Relaxed surfaces of YRbTe2 (P63/mmc)

Miller indices refer to the conventional cell with roughly a = 4.5 Å, c = 17.2 Å. A slab's termination, or an adsorbate's site, needn't be the most stable one. Unless it was free, the lattice is the bulk crystal's, which may come from another functional.

A (10-10) slab (6 Rb, 12 Te and 6 Y atoms), relaxed in r2SCAN with the first 8 atoms held:
24
Lattice="4.5124 0 0 0 17.0563 0 0 0 28.9261" pbc="T T F"
Rb 2.256 4.264 13.16
Te 2.256 10.234 13.16
Te 2.256 15.351 13.16
Y 0 0 14.463
Y 0 8.528 14.463
Te 2.256 1.706 15.766
Te 2.256 6.823 15.766
Rb 2.256 12.792 15.766
Rb 2.256 12.792 7.958
Te 0 10.12 9.151
Te 0 15.464 9.151
Y 2.256 8.694 10.654
Y 2.256 16.89 10.654
Rb 0 12.792 11.743
Te 0 1.648 11.805
Te 0 6.88 11.805
Te 0 10.177 17.121
Te 0 15.408 17.121
Rb 0 4.264 17.183
Y 2.256 0.166 18.273
Y 2.256 8.362 18.273
Te 0 1.592 19.775
Te 0 6.936 19.775
Rb 2.256 4.264 20.968

A (0001) slab (4 Rb, 8 Te and 4 Y atoms), relaxed in r2SCAN:
16
Lattice="4.5124 0 0 0 7.8157 0 0 0 32.9563" pbc="T T F"
Rb 2.256 6.509 8.363
Te 2.256 1.344 10.494
Te 0 5.171 10.519
Y 0 0.026 12.196
Y 2.256 3.885 12.235
Te 0 2.604 13.931
Te 2.256 6.514 13.908
Rb 2.256 1.303 16.49
Rb 0 5.211 16.467
Te 0 2.606 19.049
Te 2.256 6.512 19.025
Y 0 7.793 20.721
Y 2.256 3.933 20.761
Te 2.256 1.263 22.437
Te 0 5.252 22.462
Rb 0 2.601 24.593

A (10-12) slab (6 Rb, 12 Te and 6 Y atoms), relaxed in r2SCAN:
24
Lattice="4.5124 0 0 0 18.7618 0 0 0 26.7946" pbc="T T F"
Te 0 13.142 7.997
Rb 0 9.586 8.883
Te 2.256 6.581 9.375
Y 2.256 13.584 9.878
Y 0 4.735 10.176
Rb 0 18.449 10.177
Te 2.256 2.544 10.289
Te 2.256 11.119 11.563
Te 0 14.935 11.683
Rb 2.256 7.865 12.846
Te 0 4.995 13.157
Y 2.256 2.869 13.397
Y 0 12.25 13.397
Te 0 0.743 13.638
Rb 2.256 16.635 13.949
Te 0 9.565 15.111
Te 2.256 13.381 15.231
Te 2.256 3.194 16.506
Y 0 1.004 16.619
Rb 0 6.052 16.618
Y 2.256 10.917 16.916
Te 2.256 17.919 17.42
Rb 0 14.914 17.911
Te 0 11.358 18.797

A (10-11) slab (6 Rb, 12 Te and 6 Y atoms), relaxed in r2SCAN with the first 9 atoms held:
24
Lattice="4.5124 0 0 2.2562 17.4983 0 0 0 28.6606" pbc="T T F"
Te 2.256 4.614 12.394
Rb 4.512 1.829 13.092
Y 4.512 14.88 13.41
Rb 2.256 10.433 13.727
Te 4.512 7.648 14.426
Te 2.256 16.252 15.06
Y 2.256 5.695 15.314
Te 4.512 12.636 15.568
Te 4.512 3.741 16.203
Te 4.512 14.569 8.102
Rb 4.513 11.282 9.524
Y 2.256 15.495 9.778
Te 2.257 8.377 10.558
Te 4.512 17.086 11.383
Y 4.513 6.667 11.622
Te 2.256 13.364 11.918
Rb 2.256 0.895 16.962
Y 2.256 14.197 17.102
Rb 4.513 9.373 17.585
Te 2.256 6.703 18.372
Y 4.512 4.62 18.998
Te 4.512 15.136 18.955
Te 2.256 2.902 20.134
Rb 4.512 0.006 20.652
